Relaxed structures: R3m BaTiO3(11-20) on Pmc21 InGaN2(100) [wurtzite (11-20)]

3 cells of BaTiO3(11-20) on 2 of InGaN2(100), with [1-102] along [001]; the film is strained by −2.5% and −3.8% in the plane and +1.7% along its normal. The learned potential PET-MAD placed the film on the substrate, for up to three pairs of terminations. DFT then relaxed up to 6 Å on each side of the interface, with the rest of the substrate held and the rest of the film rigid, and the same atoms of each slab alone.

The strained slab of R3m BaTiO3(11-20) alone (21 Ba, 63 O and 21 Ti atoms), relaxed in r2SCAN+rVV10:
105
Lattice="5.4497 0 0 0 11.697 0 0 0 33.6" pbc="T T F"
O 4.924 0.357 6.97
O 2.288 4.261 6.977
O 4.924 8.164 6.969
Ba 3.602 2.306 8.032
Ba 3.602 6.215 8.032
Ba 3.586 10.109 8.008
O 1.018 10.109 8.146
O 0.87 2.305 8.193
O 0.87 6.216 8.193
Ti 0.665 0.354 8.253
Ti 1.097 4.261 8.262
Ti 0.665 8.168 8.252
O 2.342 0.4 9.538
O 4.843 4.262 9.499
O 2.34 8.123 9.538
O 4.997 0.307 9.682
O 2.187 4.262 9.709
O 4.996 8.215 9.68
Ti 3.545 0.353 11.027
O 3.607 2.315 11.029
Ti 3.67 4.255 11.021
O 3.607 6.212 11.03
Ti 3.545 8.156 11.027
O 3.571 10.112 11.041
Ba 0.874 2.3 11.055
Ba 0.872 6.214 11.054
Ba 0.86 10.105 11.065
O 4.955 4.265 12.436
O 2.221 0.369 12.458
O 4.96 0.365 12.485
O 2.213 4.264 12.499
O 2.221 8.157 12.458
O 4.96 8.166 12.485
Ti 0.9 0.325 13.882
O 0.829 2.329 13.949
Ba 3.593 2.302 13.915
Ti 0.9 4.224 13.882
O 0.829 6.228 13.949
Ba 3.593 6.201 13.915
Ti 0.9 8.123 13.882
O 0.829 10.127 13.949
Ba 3.593 10.1 13.915
O 2.214 0.377 15.368
O 4.927 0.377 15.41
O 2.214 4.276 15.368
O 4.927 4.276 15.41
O 2.214 8.175 15.368
O 4.927 8.175 15.41
Ti 3.625 0.325 16.758
Ba 0.868 2.302 16.791
O 3.554 2.329 16.824
Ti 3.625 4.224 16.758
Ba 0.868 6.201 16.791
O 3.554 6.228 16.824
Ti 3.625 8.123 16.758
Ba 0.868 10.1 16.791
O 3.554 10.127 16.824
O 4.939 0.377 18.244
O 4.939 4.276 18.244
O 4.939 8.175 18.244
O 2.202 0.377 18.286
O 2.202 4.276 18.286
O 2.202 8.175 18.286
Ti 0.9 0.325 19.633
Ti 0.9 4.224 19.633
Ti 0.9 8.123 19.633
O 0.829 2.329 19.7
Ba 3.593 2.302 19.666
O 0.829 6.228 19.7
Ba 3.593 6.201 19.666
O 0.829 10.127 19.7
Ba 3.593 10.1 19.666
O 2.214 0.377 21.119
O 2.214 4.276 21.119
O 2.214 8.175 21.119
O 4.927 0.377 21.161
O 4.927 4.276 21.161
O 4.927 8.175 21.161
Ti 3.523 0.334 22.549
Ba 0.839 2.307 22.525
Ti 3.523 4.233 22.549
Ba 0.839 6.206 22.525
Ti 3.523 8.132 22.549
Ba 0.839 10.105 22.525
O 3.575 2.333 22.569
O 3.575 6.232 22.569
O 3.575 10.131 22.569
O 4.973 0.373 23.95
O 4.973 4.272 23.95
O 4.973 8.171 23.95
O 2.31 0.378 24.038
O 2.31 4.277 24.038
O 2.31 8.176 24.038
Ti 0.662 0.368 25.346
Ti 0.662 4.267 25.346
Ti 0.662 8.166 25.346
O 0.998 2.326 25.473
O 0.998 6.224 25.473
O 0.998 10.123 25.473
Ba 3.574 2.318 25.576
Ba 3.574 6.217 25.576
Ba 3.574 10.116 25.576
O 4.922 0.372 26.635
O 4.922 4.271 26.635
O 4.922 8.17 26.635

The interface (21 Ba, 28 Ga, 28 In, 56 N, 63 O and 21 Ti atoms), relaxed in r2SCAN+rVV10:
217
Lattice="5.4497 0 0 0 11.697 0 0 0 57.6" pbc="T T F"
N 1.891 2.066 6.981
N 4.616 3.784 6.977
N 1.891 7.915 6.981
N 4.616 9.632 6.977
Ga 0.09 2.215 7.304
Ga 2.816 3.635 7.303
Ga 0.09 8.063 7.304
Ga 2.816 9.484 7.303
In 2.705 0.974 8.616
In 5.43 4.876 8.614
In 2.705 6.823 8.616
In 5.43 10.724 8.614
N 4.872 1.088 8.721
N 2.149 4.763 8.721
N 4.872 6.936 8.721
N 2.149 10.611 8.721
N 1.956 2.067 10.343
N 4.682 3.783 10.341
N 1.956 7.915 10.343
N 4.682 9.631 10.341
Ga 0.01 2.002 10.394
Ga 2.736 3.847 10.393
Ga 0.01 7.85 10.394
Ga 2.736 9.695 10.393
In 2.726 1.012 12.029
N 4.896 1.078 12.029
In 0.001 4.837 12.029
N 2.172 4.771 12.029
In 2.726 6.86 12.029
N 4.896 6.926 12.029
N 2.172 10.619 12.029
In 0.001 10.685 12.029
Ga 0.007 1.987 13.699
N 1.951 2.085 13.699
N 4.676 3.763 13.699
Ga 2.732 3.862 13.699
Ga 0.007 7.835 13.699
N 1.951 7.934 13.699
N 4.676 9.612 13.699
Ga 2.732 9.71 13.699
In 2.726 1.012 15.37
N 4.896 1.078 15.37
In 0.001 4.837 15.37
N 2.172 4.771 15.37
In 2.726 6.86 15.37
N 4.896 6.926 15.37
N 2.172 10.619 15.37
In 0.001 10.685 15.37
Ga 0.007 1.987 17.04
N 1.951 2.085 17.04
N 4.676 3.763 17.04
Ga 2.732 3.862 17.04
Ga 0.007 7.835 17.04
N 1.951 7.934 17.04
N 4.676 9.612 17.04
Ga 2.732 9.71 17.04
In 2.726 1.012 18.711
N 4.896 1.078 18.711
In 0.001 4.837 18.711
N 2.172 4.771 18.711
In 2.726 6.86 18.711
N 4.896 6.926 18.711
N 2.172 10.619 18.711
In 0.001 10.685 18.711
Ga 0.007 1.987 20.381
N 1.951 2.085 20.381
N 4.676 3.763 20.381
Ga 2.732 3.862 20.381
Ga 0.007 7.835 20.381
N 1.951 7.934 20.381
N 4.676 9.612 20.381
Ga 2.732 9.71 20.381
In 2.726 1.012 22.052
N 4.896 1.078 22.052
In 0.001 4.837 22.052
N 2.172 4.771 22.052
In 2.726 6.86 22.052
N 4.896 6.926 22.052
N 2.172 10.619 22.052
In 0.001 10.685 22.052
Ga 0.007 1.987 23.723
N 1.951 2.085 23.723
N 4.676 3.763 23.723
Ga 2.732 3.862 23.723
Ga 0.007 7.835 23.723
N 1.951 7.934 23.723
N 4.676 9.612 23.723
Ga 2.732 9.71 23.723
N 4.877 1.072 25.339
In 2.747 6.831 25.329
N 4.917 6.882 25.334
In 2.712 0.995 25.382
N 2.187 4.735 25.421
In 0.007 4.786 25.43
N 2.161 10.596 25.409
In 5.429 10.681 25.429
Ga 0.048 7.812 26.981
Ga 5.397 1.908 27.067
N 1.895 2.049 27.098
N 4.683 3.715 27.144
Ga 2.735 3.79 27.123
N 1.993 7.889 27.069
N 4.671 9.555 27.08
Ga 2.727 9.682 27.112
In 3.023 6.574 28.368
N 4.746 0.87 28.509
In 2.7 0.77 28.574
N 5.037 6.869 28.557
N 2.235 4.682 28.795
In 0.119 4.803 28.752
N 2.097 10.466 28.816
In 5.398 10.597 28.804
O 5.141 9.592 30.684
O 5.363 5.276 30.842
Ba 1.084 7.556 30.788
O 0.379 1.602 31.12
Ba 1.583 3.625 31.97
O 4.126 7.433 32.041
Ba 1.534 11.264 32.028
O 4.117 11.394 32.246
Ti 4.495 1.609 32.272
O 4.138 3.499 32.258
Ti 4.347 5.524 32.348
Ti 4.292 9.386 32.323
O 0.169 9.359 33.523
O 2.748 1.593 33.574
O 0.165 5.524 33.602
O 2.847 5.503 33.583
O 2.837 9.373 33.554
O 0.084 1.587 33.765
Ti 1.586 1.591 35.002
O 1.521 3.571 35.041
Ti 1.574 5.503 35.038
Ba 4.262 7.44 35.043
Ti 1.56 9.362 35.046
O 1.517 11.308 35.02
Ba 4.265 3.531 35.077
O 1.53 7.45 35.098
Ba 4.259 11.348 35.071
O 0.157 9.391 36.442
O 0.16 1.595 36.525
O 2.898 1.59 36.464
O 0.161 5.505 36.464
O 2.905 5.504 36.463
O 2.902 9.39 36.454
Ti 4.231 1.556 37.881
Ba 1.538 3.533 37.915
O 4.301 3.56 37.948
Ti 4.231 5.455 37.881
Ba 1.538 7.432 37.915
O 4.301 7.459 37.948
Ti 4.231 9.354 37.881
Ba 1.538 11.331 37.915
O 4.301 11.358 37.948
O 0.204 1.609 39.41
O 2.916 1.608 39.368
O 0.204 5.508 39.41
O 2.916 5.507 39.368
O 0.204 9.407 39.41
O 2.916 9.406 39.368
Ti 1.506 1.556 40.757
Ba 4.262 3.533 40.79
O 1.577 3.56 40.824
Ti 1.506 5.455 40.757
Ba 4.262 7.432 40.79
O 1.577 7.459 40.824
Ti 1.506 9.354 40.757
Ba 4.262 11.331 40.79
O 1.577 11.358 40.824
O 0.192 1.608 42.243
O 0.192 5.507 42.243
O 0.192 9.406 42.243
O 2.928 1.609 42.285
O 2.928 5.508 42.285
O 2.928 9.407 42.285
Ti 4.231 1.556 43.632
Ti 4.231 5.455 43.632
Ti 4.231 9.354 43.632
Ba 1.538 3.533 43.666
O 4.301 3.56 43.699
Ba 1.538 7.432 43.666
O 4.301 7.459 43.699
Ba 1.538 11.331 43.666
O 4.301 11.358 43.699
O 2.916 1.608 45.119
O 2.916 5.507 45.119
O 2.916 9.406 45.119
O 0.204 1.609 45.161
O 0.204 5.508 45.161
O 0.204 9.407 45.161
Ti 1.608 1.565 46.549
Ba 4.292 3.538 46.524
Ti 1.608 5.465 46.549
Ba 4.292 7.437 46.524
Ti 1.608 9.364 46.549
Ba 4.292 11.336 46.524
O 1.556 3.564 46.568
O 1.556 7.463 46.568
O 1.556 11.362 46.568
O 0.158 1.604 47.949
O 0.158 5.503 47.949
O 0.158 9.402 47.949
O 2.821 1.609 48.037
O 2.821 5.508 48.037
O 2.821 9.407 48.037
Ti 4.469 1.6 49.346
Ti 4.469 5.499 49.346
Ti 4.469 9.398 49.346
O 4.133 3.557 49.472
O 4.133 7.456 49.472
O 4.133 11.355 49.472
Ba 1.557 3.55 49.575
Ba 1.557 7.449 49.575
Ba 1.557 11.348 49.575
O 0.209 1.603 50.634
O 0.209 5.502 50.634
O 0.209 9.401 50.634
